Relaxed structures from a DFT study of SiBr2CH3 adsorbed on Si-terminated tetragonal WSi2(112)

They can include metastable forms and reference structures, such as a clean host or a free molecule. Learned potentials proposed many of the starting structures, and made any amorphous part.

A slab (Br2CH3Si61W24), relaxed in rev-vdW-DF2 with the first 48 atoms held:
91
Lattice="12.8777 0 0 -3.2607 9.6582 0 0 0 25" pbc="T T F"
Si 3.079 3.092 6
Si 9.518 3.092 6
Si -0.154 6.311 6
Si 6.285 6.311 6
Si 3.051 9.531 6
Si 9.49 9.531 6
Si 5.51 2.3 6.67
Si 11.949 2.3 6.67
Si 2.276 5.519 6.67
Si 8.715 5.519 6.67
Si -0.957 8.739 6.67
Si 5.482 8.739 6.67
W 1.479 1.485 7.322
W 7.918 1.485 7.322
W 4.685 4.705 7.322
W 11.124 4.705 7.322
W 1.451 7.924 7.322
W 7.89 7.924 7.322
Si 3.887 0.671 7.973
Si 10.326 0.671 7.973
Si 0.654 3.89 7.973
Si 7.093 3.89 7.973
Si 3.86 7.109 7.973
Si 10.299 7.109 7.973
Si 3.085 3.098 8.643
Si 9.524 3.098 8.643
Si -0.148 6.317 8.643
Si 6.29 6.317 8.643
Si 3.057 9.537 8.643
Si 9.496 9.537 8.643
W 5.493 2.283 9.294
W 11.932 2.283 9.294
W 2.26 5.503 9.294
W 8.699 5.503 9.294
W -0.973 8.722 9.294
W 5.465 8.722 9.294
Si 1.462 1.468 9.946
Si 7.901 1.468 9.946
Si 4.668 4.688 9.946
Si 11.107 4.688 9.946
Si 1.435 7.907 9.946
Si 7.874 7.907 9.946
Si 3.893 0.676 10.616
Si 10.332 0.676 10.616
Si 0.66 3.896 10.616
Si 7.099 3.896 10.616
Si 3.866 7.115 10.616
Si 10.304 7.115 10.616
W 3.079 3.091 11.275
W 9.514 3.09 11.271
W -0.156 6.309 11.274
W 6.292 6.306 11.263
W 3.046 9.535 11.268
W 9.49 9.529 11.271
Si 5.502 2.299 11.878
Si 11.939 2.298 11.878
Si 2.273 5.518 11.871
Si 8.707 5.519 11.88
Si -0.961 8.737 11.877
Si 5.485 8.738 11.874
Si 1.465 1.453 12.759
Si 7.9 1.452 12.755
Si 4.667 4.687 12.777
Si 11.106 4.673 12.764
Si 1.444 7.89 12.773
Si 7.874 7.891 12.766
W 3.891 7.137 13.15
W 3.917 0.705 13.187
W 10.354 0.701 13.185
W 0.676 3.917 13.172
W 7.117 3.919 13.179
W 10.33 7.14 13.181
Si 9.521 3.048 13.887
Si 3.066 3.064 13.886
Si -0.135 6.256 13.891
Si 6.282 6.269 13.889
Si 3.056 9.472 13.893
Si 9.496 9.485 13.886
Si -0.717 2.211 14.373
Si 5.702 2.212 14.377
Si 8.907 5.434 14.382
Si -0.749 8.645 14.374
Si 5.618 8.669 14.365
Si 2.475 5.434 14.455
Si 2.476 5.505 16.796
H 1.807 3.221 17.44
H 0.405 4.33 17.434
Br 4.636 5.289 17.418
Br 1.765 7.563 17.394
C 1.464 4.231 17.712
H 1.568 4.364 18.798

A slab (Br2CH3Si61W24), relaxed in rev-vdW-DF2 with the first 48 atoms held:
91
Lattice="12.8777 0 0 -3.2607 9.6582 0 0 0 25" pbc="T T F"
Si 3.079 3.092 6
Si 9.518 3.092 6
Si -0.154 6.311 6
Si 6.285 6.311 6
Si 3.051 9.531 6
Si 9.49 9.531 6
Si 5.51 2.3 6.67
Si 11.949 2.3 6.67
Si 2.276 5.519 6.67
Si 8.715 5.519 6.67
Si -0.957 8.739 6.67
Si 5.482 8.739 6.67
W 1.479 1.485 7.322
W 7.918 1.485 7.322
W 4.685 4.705 7.322
W 11.124 4.705 7.322
W 1.451 7.924 7.322
W 7.89 7.924 7.322
Si 3.887 0.671 7.973
Si 10.326 0.671 7.973
Si 0.654 3.89 7.973
Si 7.093 3.89 7.973
Si 3.86 7.109 7.973
Si 10.299 7.109 7.973
Si 3.085 3.098 8.643
Si 9.524 3.098 8.643
Si -0.148 6.317 8.643
Si 6.29 6.317 8.643
Si 3.057 9.537 8.643
Si 9.496 9.537 8.643
W 5.493 2.283 9.294
W 11.932 2.283 9.294
W 2.26 5.503 9.294
W 8.699 5.503 9.294
W -0.973 8.722 9.294
W 5.465 8.722 9.294
Si 1.462 1.468 9.946
Si 7.901 1.468 9.946
Si 4.668 4.688 9.946
Si 11.107 4.688 9.946
Si 1.435 7.907 9.946
Si 7.874 7.907 9.946
Si 3.893 0.676 10.616
Si 10.332 0.676 10.616
Si 0.66 3.896 10.616
Si 7.099 3.896 10.616
Si 3.866 7.115 10.616
Si 10.304 7.115 10.616
W 3.073 3.096 11.268
W 9.518 3.09 11.271
W -0.154 6.311 11.275
W 6.281 6.309 11.271
W 3.059 9.525 11.263
W 9.489 9.528 11.274
Si 5.512 2.3 11.874
Si 11.944 2.298 11.877
Si 2.269 5.518 11.878
Si 8.705 5.517 11.878
Si -0.96 8.738 11.871
Si 5.473 8.738 11.88
Si 1.471 1.451 12.773
Si 7.902 1.453 12.766
Si 4.667 4.671 12.755
Si 11.11 4.672 12.759
Si 1.434 7.907 12.777
Si 7.873 7.893 12.764
W 3.918 0.699 13.15
W 10.358 0.702 13.181
W 0.684 3.924 13.187
W 7.12 3.92 13.185
W 3.884 7.138 13.179
W 10.321 7.137 13.172
Si 3.083 3.033 13.893
Si 9.523 3.047 13.886
Si -0.166 6.283 13.885
Si 6.288 6.268 13.887
Si 3.048 9.488 13.889
Si 9.51 9.476 13.891
Si -0.722 2.206 14.374
Si 5.646 2.231 14.365
Si 2.469 5.432 14.377
Si 8.927 5.431 14.373
Si 5.673 8.654 14.382
Si -0.758 8.653 14.455
Si -0.753 8.724 16.796
Br 1.788 1.122 17.394
H -1.407 6.437 17.444
H 10.062 7.539 17.439
Br 1.409 8.521 17.414
C -1.755 7.446 17.716
H -1.652 7.581 18.801

A slab (Br2CH3Si61W24), relaxed in rev-vdW-DF2 with the first 48 atoms held:
91
Lattice="12.8777 0 0 -3.2607 9.6582 0 0 0 25" pbc="T T F"
Si 3.079 3.092 6
Si 9.518 3.092 6
Si -0.154 6.311 6
Si 6.285 6.311 6
Si 3.051 9.531 6
Si 9.49 9.531 6
Si 5.51 2.3 6.67
Si 11.949 2.3 6.67
Si 2.276 5.519 6.67
Si 8.715 5.519 6.67
Si -0.957 8.739 6.67
Si 5.482 8.739 6.67
W 1.479 1.485 7.322
W 7.918 1.485 7.322
W 4.685 4.705 7.322
W 11.124 4.705 7.322
W 1.451 7.924 7.322
W 7.89 7.924 7.322
Si 3.887 0.671 7.973
Si 10.326 0.671 7.973
Si 0.654 3.89 7.973
Si 7.093 3.89 7.973
Si 3.86 7.109 7.973
Si 10.299 7.109 7.973
Si 3.085 3.098 8.643
Si 9.524 3.098 8.643
Si -0.148 6.317 8.643
Si 6.29 6.317 8.643
Si 3.057 9.537 8.643
Si 9.496 9.537 8.643
W 5.493 2.283 9.294
W 11.932 2.283 9.294
W 2.26 5.503 9.294
W 8.699 5.503 9.294
W -0.973 8.722 9.294
W 5.465 8.722 9.294
Si 1.462 1.468 9.946
Si 7.901 1.468 9.946
Si 4.668 4.688 9.946
Si 11.107 4.688 9.946
Si 1.435 7.907 9.946
Si 7.874 7.907 9.946
Si 3.893 0.676 10.616
Si 10.332 0.676 10.616
Si 0.66 3.896 10.616
Si 7.099 3.896 10.616
Si 3.866 7.115 10.616
Si 10.304 7.115 10.616
W 3.073 3.095 11.268
W 9.518 3.089 11.272
W -0.154 6.31 11.274
W 6.281 6.309 11.272
W 3.058 9.525 11.263
W 9.489 9.53 11.276
Si 5.51 2.3 11.874
Si 11.945 2.297 11.879
Si 2.269 5.518 11.878
Si 8.705 5.518 11.876
Si -0.96 8.738 11.874
Si 5.474 8.738 11.88
Si 1.472 1.452 12.769
Si 7.903 1.453 12.762
Si 4.668 4.672 12.758
Si 11.111 4.672 12.757
Si 1.432 7.905 12.773
Si 7.874 7.893 12.765
W 3.917 0.698 13.154
W 10.357 0.701 13.18
W 0.684 3.923 13.187
W 7.122 3.921 13.184
W 3.883 7.139 13.178
W 10.322 7.137 13.168
Si 3.086 3.036 13.886
Si 9.523 3.046 13.888
Si -0.171 6.274 13.887
Si 6.288 6.268 13.889
Si 3.047 9.484 13.889
Si 9.51 9.473 13.896
Si -0.731 2.21 14.379
Si 5.665 2.218 14.363
Si 2.466 5.435 14.377
Si 8.936 5.431 14.367
Si 5.67 8.655 14.382
Si -0.738 8.625 14.462
Si -0.652 8.622 16.809
H 2.127 1.342 17.235
Br 1.545 8.693 17.339
H 0.664 0.335 17.46
C 1.747 0.394 17.646
Br -1.47 6.684 17.617
H 1.925 0.377 18.731

A slab (Br2CH3Si61W24), relaxed in rev-vdW-DF2 with the first 48 atoms held:
91
Lattice="12.8777 0 0 -3.2607 9.6582 0 0 0 25" pbc="T T F"
Si 3.079 3.092 6
Si 9.518 3.092 6
Si -0.154 6.311 6
Si 6.285 6.311 6
Si 3.051 9.531 6
Si 9.49 9.531 6
Si 5.51 2.3 6.67
Si 11.949 2.3 6.67
Si 2.276 5.519 6.67
Si 8.715 5.519 6.67
Si -0.957 8.739 6.67
Si 5.482 8.739 6.67
W 1.479 1.485 7.322
W 7.918 1.485 7.322
W 4.685 4.705 7.322
W 11.124 4.705 7.322
W 1.451 7.924 7.322
W 7.89 7.924 7.322
Si 3.887 0.671 7.973
Si 10.326 0.671 7.973
Si 0.654 3.89 7.973
Si 7.093 3.89 7.973
Si 3.86 7.109 7.973
Si 10.299 7.109 7.973
Si 3.085 3.098 8.643
Si 9.524 3.098 8.643
Si -0.148 6.317 8.643
Si 6.29 6.317 8.643
Si 3.057 9.537 8.643
Si 9.496 9.537 8.643
W 5.493 2.283 9.294
W 11.932 2.283 9.294
W 2.26 5.503 9.294
W 8.699 5.503 9.294
W -0.973 8.722 9.294
W 5.465 8.722 9.294
Si 1.462 1.468 9.946
Si 7.901 1.468 9.946
Si 4.668 4.688 9.946
Si 11.107 4.688 9.946
Si 1.435 7.907 9.946
Si 7.874 7.907 9.946
Si 3.893 0.676 10.616
Si 10.332 0.676 10.616
Si 0.66 3.896 10.616
Si 7.099 3.896 10.616
Si 3.866 7.115 10.616
Si 10.304 7.115 10.616
W 3.079 3.091 11.275
W 9.514 3.09 11.271
W -0.156 6.309 11.274
W 6.292 6.306 11.263
W 3.046 9.535 11.268
W 9.49 9.528 11.271
Si 5.502 2.299 11.878
Si 11.939 2.298 11.878
Si 2.273 5.518 11.871
Si 8.707 5.519 11.88
Si -0.961 8.737 11.877
Si 5.485 8.738 11.874
Si 1.465 1.453 12.76
Si 7.9 1.452 12.755
Si 4.667 4.687 12.778
Si 11.106 4.673 12.764
Si 1.444 7.891 12.773
Si 7.874 7.891 12.767
W 3.891 7.137 13.15
W 3.917 0.705 13.187
W 10.353 0.7 13.184
W 0.676 3.917 13.172
W 7.117 3.918 13.179
W 10.33 7.14 13.18
Si 9.521 3.049 13.887
Si 3.067 3.065 13.886
Si -0.135 6.257 13.891
Si 6.281 6.269 13.889
Si 3.056 9.472 13.892
Si 9.495 9.486 13.886
Si -0.719 2.213 14.373
Si 5.7 2.215 14.377
Si 8.905 5.435 14.383
Si -0.753 8.647 14.375
Si 5.615 8.671 14.365
Si 2.471 5.438 14.455
Si 2.461 5.518 16.796
H 1.746 3.248 17.444
H 0.365 4.384 17.429
Br 4.614 5.269 17.428
Br 1.781 7.59 17.384
C 1.422 4.266 17.712
H 1.522 4.4 18.799

A slab (Br2CH3Si61W24), relaxed in rev-vdW-DF2 with the first 48 atoms held:
91
Lattice="12.8777 0 0 -3.2607 9.6582 0 0 0 25" pbc="T T F"
Si 3.079 3.092 6
Si 9.518 3.092 6
Si -0.154 6.311 6
Si 6.285 6.311 6
Si 3.051 9.531 6
Si 9.49 9.531 6
Si 5.51 2.3 6.67
Si 11.949 2.3 6.67
Si 2.276 5.519 6.67
Si 8.715 5.519 6.67
Si -0.957 8.739 6.67
Si 5.482 8.739 6.67
W 1.479 1.485 7.322
W 7.918 1.485 7.322
W 4.685 4.705 7.322
W 11.124 4.705 7.322
W 1.451 7.924 7.322
W 7.89 7.924 7.322
Si 3.887 0.671 7.973
Si 10.326 0.671 7.973
Si 0.654 3.89 7.973
Si 7.093 3.89 7.973
Si 3.86 7.109 7.973
Si 10.299 7.109 7.973
Si 3.085 3.098 8.643
Si 9.524 3.098 8.643
Si -0.148 6.317 8.643
Si 6.29 6.317 8.643
Si 3.057 9.537 8.643
Si 9.496 9.537 8.643
W 5.493 2.283 9.294
W 11.932 2.283 9.294
W 2.26 5.503 9.294
W 8.699 5.503 9.294
W -0.973 8.722 9.294
W 5.465 8.722 9.294
Si 1.462 1.468 9.946
Si 7.901 1.468 9.946
Si 4.668 4.688 9.946
Si 11.107 4.688 9.946
Si 1.435 7.907 9.946
Si 7.874 7.907 9.946
Si 3.893 0.676 10.616
Si 10.332 0.676 10.616
Si 0.66 3.896 10.616
Si 7.099 3.896 10.616
Si 3.866 7.115 10.616
Si 10.304 7.115 10.616
W 3.073 3.091 11.271
W 9.519 3.095 11.271
W -0.16 6.313 11.273
W 6.28 6.309 11.271
W 3.056 9.525 11.267
W 9.491 9.515 11.262
Si 5.51 2.303 11.866
Si 11.946 2.298 11.875
Si 2.269 5.512 11.877
Si 8.716 5.524 11.879
Si 5.474 8.742 11.878
Si -0.98 8.725 11.96
Si 1.461 7.916 12.692
Si 1.471 1.438 12.766
Si 7.904 1.452 12.77
Si 4.665 4.664 12.75
Si 11.11 4.669 12.782
Si 7.875 7.889 12.771
W 3.938 0.711 13.159
W 10.356 0.704 13.173
W 0.688 3.92 13.184
W 7.113 3.924 13.156
W 3.881 7.142 13.183
W 10.304 7.121 13.275
Si 3.081 3.019 13.896
Si 9.518 3.055 13.876
Si -0.137 6.27 13.856
Si 6.285 6.253 13.88
Si 3.06 9.482 13.89
Si 9.483 9.485 13.88
Si 5.71 2.224 14.342
Si -0.694 2.184 14.372
Si 2.528 5.388 14.371
Si 5.725 8.626 14.374
Si 8.842 5.389 14.5
Si -0.472 8.651 14.571
Si -2.028 7.459 15.796
H -1.266 5.209 16.638
Br 8.432 5.162 16.75
C -1.222 6.242 17.011
Br 9.48 8.809 17.064
H -0.171 6.521 17.171
H -1.751 6.287 17.972
